Relaxed surfaces of Zr8N7 (P4/mmm)

Miller indices refer to the conventional cell with roughly a = 4.6 Å, c = 9.2 Å. A slab's termination, or an adsorbate's site, needn't be the most stable one. Unless it was free, the lattice is the bulk crystal's, which may come from another functional.

A (001) slab (14 N and 16 Zr atoms), relaxed in r2SCAN with the first 15 atoms held:
30
Lattice="4.5853 0 0 0 4.5853 0 0 0 31.1362" pbc="T T F"
Zr 2.293 0 12.096
Zr 0 2.293 12.096
N 2.293 2.293 12.096
Zr 2.293 2.293 14.292
Zr 0 0 14.445
N 2.293 0 14.426
N 0 2.293 14.426
N 0 0 16.692
Zr 2.293 0 16.692
Zr 0 2.293 16.692
N 2.293 2.293 16.692
Zr 0 0 18.939
N 2.293 0 18.957
N 0 2.293 18.957
Zr 2.293 2.293 19.091
N 0 0 7.478
N 2.293 2.293 7.501
Zr 2.293 0 7.624
Zr 0 2.293 7.624
N 2.293 0 9.743
N 0 2.293 9.743
Zr 0 0 9.783
Zr 2.293 2.293 9.91
Zr 2.293 0 21.282
Zr 0 2.293 21.282
N 2.293 2.293 21.31
Zr 2.293 2.293 23.443
Zr 0 0 23.571
N 2.293 0 23.683
N 0 2.293 23.683
